Relaxed structures from a DFT study of these cases:
- the reaction C4H10O3P* + H* → C4H10 + HO3P* at a full inhibitor layer of butylphosphonic acid (bound by BuPO3H2 + OH* → PC4H10O3* + H2O; 5.4 per nm²) on amorphous Al2O3 with 7.2 OH per nm²
- the reaction C4H10O3P* + H* → BuPO3H2 at a full inhibitor layer of butylphosphonic acid (bound by BuPO3H2 + OH* → PC4H10O3* + H2O; 5.4 per nm²) on amorphous Al2O3 with 7.2 OH per nm²

They can include metastable forms and reference structures, such as a clean host or a free molecule. Learned potentials proposed many of the starting structures, and made any amorphous part.

A slab (Al36C20H58O73P6), relaxed in r2SCAN+rVV10 with the first 52 atoms held:
193
Lattice="10.3634 0 0 -0.0736 10.699 0 0 0 35" pbc="T T F"
H 0.559 4.656 6
H 9.607 0.713 6.199
H 5.632 10.403 6.731
O 0.467 5.129 6.829
O 9.748 10.666 6.761
H 9.216 6.821 7.071
O 5.081 10.394 7.52
H 5.85 3.325 7.611
H 1.074 0.032 7.696
O 8.667 6.339 7.703
O 9.895 2.857 7.856
O 7.309 9.059 7.923
O 7.394 1.112 8.008
O 5.21 2.731 8.013
O 2.407 3.369 8.13
Al 9.449 4.684 8.081
Al 1.776 5.05 8.104
O 2.843 6.349 8.106
Al 8.641 10.293 8.097
O 1.708 0.529 8.281
Al 1.059 2.227 8.485
Al 5.694 1.061 8.626
O 7.882 4.029 8.639
O 9.609 8.793 8.656
Al 8.473 2.212 8.85
Al 5.698 9.097 8.78
Al 8.071 7.672 8.858
O 3.776 9.044 9.201
Al 3.864 3.176 9.336
O 0.419 4.942 9.326
O 9.387 0.712 9.424
Al 3.141 7.388 9.432
O 4.031 1.361 9.509
O 6.329 7.542 9.528
Al 2.936 10.63 9.5
O 5.972 10.427 9.972
Al 6.879 4.149 10.114
O 0.801 2.328 10.245
O 5.134 4.168 10.174
Al 10.305 8.272 10.16
O 1.593 7.613 10.329
O 9.011 7.104 10.36
O 7.605 2.534 10.503
O 2.728 4.054 10.619
Al 0.226 0.58 10.739
O 4.096 6.629 10.674
Al 0.954 4.024 10.781
O 1.936 10.629 10.955
O 7.274 5.504 11.122
Al 5.875 6.843 11.183
O 9.971 9.604 11.252
Al 4.009 4.947 11.604
Al 8.896 5.928 11.668
Al 5.874 10.257 11.704
O 10.013 4.501 11.892
Al 8.212 1.968 12.079
Al 1.985 7.259 12.083
O 6.271 8.493 12.122
O 9.875 1.37 12.261
O 4.401 0.184 12.358
O 7.175 0.573 12.538
O 2.411 5.589 12.519
O 4.597 3.477 12.643
Al 2.536 10.358 12.646
O 5.241 5.92 12.696
O 0.293 7.453 12.67
Al 10.075 9.143 12.911
Al 4.128 1.843 13.127
O 2.758 8.544 13.066
O 7.762 3.301 13.237
O 2.438 1.444 13.297
O 8.597 5.954 13.408
O 0.882 10.262 13.469
Al 9.469 4.345 13.715
Al 7.006 8.494 13.74
Al 0.677 1.325 13.785
Al 6.042 3.589 13.781
O 8.735 8.605 13.906
Al 2.121 5.249 14.238
Al 6.883 0.801 14.338
O 5.535 1.913 14.25
O 10.277 2.851 14.364
Al 5.013 6.084 14.439
Al 9.779 6.964 14.374
O 0.427 5.447 14.508
O 6.216 9.846 14.555
O 3.302 6.531 14.741
O 6.259 7.305 14.824
O 2.725 3.74 14.885
Al 2.594 8.208 14.961
O 8.341 1.15 15.121
O 5.718 4.65 15.148
O 0.781 8.061 15.171
O 3.464 9.915 15.204
H 6.864 7.025 15.537
H 2.9 10.67 15.489
O 0.869 0.761 15.643
Al 9.19 2.517 15.733
O 8.678 4.22 15.798
O 8.785 6.738 15.938
Al 5.128 9.954 15.92
H 0.443 8.484 15.974
O 3.251 1.706 16.223
H 8.827 10.235 16.228
P 2.841 3.242 16.345
O 6.029 0.648 16.546
P 8.567 5.464 16.766
O 2.857 7.988 16.803
O 9.509 10.023 16.904
P 0.184 0.597 16.978
O 4.007 3.876 17.043
H 3.734 1.507 17.085
O 4.776 6.339 17.081
O 1.608 3.435 17.17
O 5.211 8.769 17.156
O 9.716 1.852 17.299
Al 5.587 4.631 17.26
O 7.199 5.476 17.409
O 6.434 2.932 17.483
H 0.391 5.118 17.456
P 4.178 7.655 17.51
P 6.014 1.515 17.843
C 9.846 5.388 17.998
H -0.01 7.481 18.061
H 1.584 9.892 18.152
C 1.242 0.19 18.345
H 2.066 0.905 18.353
O 4.601 1.328 18.405
H 2.193 4.239 18.472
H 8.178 0.983 18.609
H 9.633 4.546 18.665
C 10.066 6.697 18.769
H 6.948 10.374 18.848
C 7.178 0.752 18.973
H 8.058 7.472 18.966
O 5.145 4.72 19.169
O 2.544 4.772 19.261
C 3.881 7.896 19.255
H 3.369 8.865 19.276
H 0.57 6.531 19.419
H 4.161 2.159 19.453
H 3.158 7.152 19.596
C 8.89 7.18 19.615
H 5.905 8.537 19.63
H 9.891 10.295 19.631
C 0.488 0.237 19.678
H 0.131 1.259 19.844
P 3.893 4.307 19.915
H 6.833 3.273 20.13
H 7.907 5.312 20.116
C 5.121 7.974 20.144
H 9.204 8.087 20.144
O 3.819 2.784 20.214
H 5.527 6.973 20.311
C 7.035 1.152 20.443
H 8.477 2.744 20.414
C 8.415 6.136 20.618
C 7.438 2.591 20.733
H 1.606 9.469 20.701
H 2.281 0.415 20.849
H 6.004 0.987 20.776
C 1.293 10.509 20.847
H 7.662 0.478 21.039
H 9.259 5.725 21.183
H 4.536 9.713 21.25
H 7.713 6.564 21.334
H 3.776 6.13 21.43
C 3.826 5.046 21.543
C 4.807 8.673 21.465
H 1.713 4.727 21.808
H 3.916 8.225 21.924
H 4.777 4.82 22.036
H 6.882 9.009 21.991
C 7.288 2.937 22.207
H 10.027 10.036 22.201
C 0.57 10.649 22.18
H 0.346 0.987 22.353
H 7.565 3.974 22.407
C 2.638 4.545 22.366
C 5.966 8.626 22.449
H 6.253 2.794 22.531
H 2.714 3.461 22.491
H 7.918 2.297 22.831
H 6.163 7.601 22.772
H 1.202 10.337 23.013
H 5.764 9.224 23.34
H 2.478 6.3 23.6
C 2.543 5.214 23.732
H 0.411 4.925 23.995
H 3.466 5.028 24.292
C 1.343 4.717 24.526
H 1.399 3.637 24.682
H 1.282 5.194 25.506

A slab (Al36C20H57O70P5), relaxed in r2SCAN+rVV10 with the first 52 atoms held:
188
Lattice="10.3634 0 0 -0.0736 10.699 0 0 0 35" pbc="T T F"
H 0.559 4.656 6
H 9.607 0.713 6.199
H 5.632 10.403 6.731
O 0.467 5.129 6.829
O 9.748 10.666 6.761
H 9.216 6.821 7.071
O 5.081 10.394 7.52
H 5.85 3.325 7.611
H 1.074 0.032 7.696
O 8.667 6.339 7.703
O 9.895 2.857 7.856
O 7.309 9.059 7.923
O 7.394 1.112 8.008
O 5.21 2.731 8.013
O 2.407 3.369 8.13
Al 9.449 4.684 8.081
Al 1.776 5.05 8.104
O 2.843 6.349 8.106
Al 8.641 10.293 8.097
O 1.708 0.529 8.281
Al 1.059 2.227 8.485
Al 5.694 1.061 8.626
O 7.882 4.029 8.639
O 9.609 8.793 8.656
Al 8.473 2.212 8.85
Al 5.698 9.097 8.78
Al 8.071 7.672 8.858
O 3.776 9.044 9.201
Al 3.864 3.176 9.336
O 0.419 4.942 9.326
O 9.387 0.712 9.424
Al 3.141 7.388 9.432
O 4.031 1.361 9.509
O 6.329 7.542 9.528
Al 2.936 10.63 9.5
O 5.972 10.427 9.972
Al 6.879 4.149 10.114
O 0.801 2.328 10.245
O 5.134 4.168 10.174
Al 10.305 8.272 10.16
O 1.593 7.613 10.329
O 9.011 7.104 10.36
O 7.605 2.534 10.503
O 2.728 4.054 10.619
Al 0.226 0.58 10.739
O 4.096 6.629 10.674
Al 0.954 4.024 10.781
O 1.936 10.629 10.955
O 7.274 5.504 11.122
Al 5.875 6.843 11.183
O 9.971 9.604 11.252
Al 4.009 4.947 11.604
Al 8.912 5.94 11.71
Al 5.897 10.223 11.706
O 10.035 4.521 11.932
Al 8.272 1.942 12.017
Al 1.972 7.248 12.099
O 6.3 8.457 12.1
O 9.922 1.372 12.268
O 4.419 0.152 12.379
O 7.197 0.593 12.463
O 4.587 3.417 12.572
O 2.448 5.598 12.601
O 5.244 5.908 12.666
O 0.274 7.413 12.672
Al 2.535 10.337 12.651
Al 10.068 9.116 12.914
O 7.802 3.269 13.13
O 2.739 8.527 13.095
Al 4.169 1.797 13.156
O 2.48 1.425 13.348
Al 6.088 3.599 13.534
O 8.557 5.946 13.471
O 0.873 10.25 13.474
Al 0.722 1.313 13.827
Al 9.374 4.31 13.823
Al 6.984 8.412 13.757
O 8.726 8.549 13.889
Al 6.927 0.791 14.247
O 5.612 1.962 14.256
Al 2.109 5.282 14.32
O 10.276 2.815 14.425
Al 5.026 6.203 14.385
Al 9.737 6.959 14.45
O 6.321 9.881 14.455
O 0.388 5.42 14.608
O 5.865 4.713 14.858
O 3.313 6.546 14.887
O 5.888 7.616 14.916
Al 2.605 8.203 15.029
O 8.388 0.972 15.103
O 2.945 3.924 15.07
O 0.791 8.056 15.179
O 3.701 9.677 15.298
O 1.079 0.734 15.675
Al 9.078 2.423 15.695
O 8.29 3.956 15.707
H 3.281 10.439 15.731
Al 5.438 9.283 15.856
H 0.449 8.46 15.991
O 8.802 7.007 16.082
H 8.884 10.38 16.154
Al 6.535 4.165 16.417
P 3.305 3.599 16.548
O 3.379 2.087 16.672
O 6.133 0.062 16.792
H 1.077 3.872 16.914
O 9.544 10.104 16.856
P 0.294 0.606 16.954
O 4.618 4.282 17.014
O 2.659 8.031 17.007
O 6.623 2.503 17.138
H 9.32 4.553 17.081
O 9.871 1.912 17.222
O 6.97 5.657 17.305
O 5.144 8.366 17.345
P 8.35 6.332 17.361
C 1.922 4.225 17.509
H 1.893 5.318 17.453
H 4.044 1.7 17.664
P 6.135 1.203 17.811
O 9.408 5.236 17.792
H 4.342 5.621 17.77
P 3.845 7.826 17.944
H 1.457 9.817 18.25
H 2.207 0.741 18.291
C 1.277 0.175 18.37
O 4.056 6.36 18.395
H 8.16 8.481 18.358
O 4.748 1.341 18.469
H 8.269 1.013 18.796
C 8.299 7.47 18.75
C 1.75 3.732 18.953
H 2.166 2.725 19.053
H 0.673 3.638 19.126
C 7.251 0.927 19.18
H 7.387 7.202 19.29
H -0.002 7.917 19.258
H 3.457 9.72 19.268
C 3.6 8.662 19.5
H 7.041 10.608 19.56
C 0.575 0.45 19.702
H 0.185 1.47 19.691
C 9.504 7.391 19.696
H 6.89 2.961 19.822
H 9.813 6.349 19.808
H 9.999 10.487 19.807
H 1.979 5.641 19.91
H 5.703 8.776 19.921
H 3.418 4.651 19.977
H 2.677 8.285 19.951
C 2.329 4.613 20.053
C 6.985 1.968 20.277
C 4.784 8.516 20.457
H 6.017 1.756 20.741
H 2.381 0.929 20.753
H 4.888 7.47 20.764
C 1.506 0.284 20.897
H 9.012 2.325 20.871
H 1.817 9.963 20.917
H 8.953 9.017 21.014
C 9.184 7.947 21.079
C 8.072 2.018 21.339
H 4.498 10.448 21.343
C 1.924 4.117 21.434
H 8.27 7.465 21.444
H 0.835 4.072 21.532
H 2.313 3.113 21.621
H 8.244 1.012 21.738
H 0.877 8.178 21.743
C 4.65 9.416 21.68
H 7.574 3.986 22.094
C -0.052 7.706 22.073
H 6.768 9.664 22.056
C 0.843 0.591 22.231
H 2.304 4.77 22.223
H 0.144 6.635 22.178
H 3.749 9.141 22.241
H 0.484 1.62 22.272
H 10.278 10.633 22.404
C 7.732 2.973 22.473
C 5.868 9.348 22.59
H 6.039 8.33 22.947
H 6.817 2.666 22.984
H 1.544 0.448 23.056
H 10.072 8.102 23.061
H 8.532 3.016 23.216
H 5.755 9.994 23.462
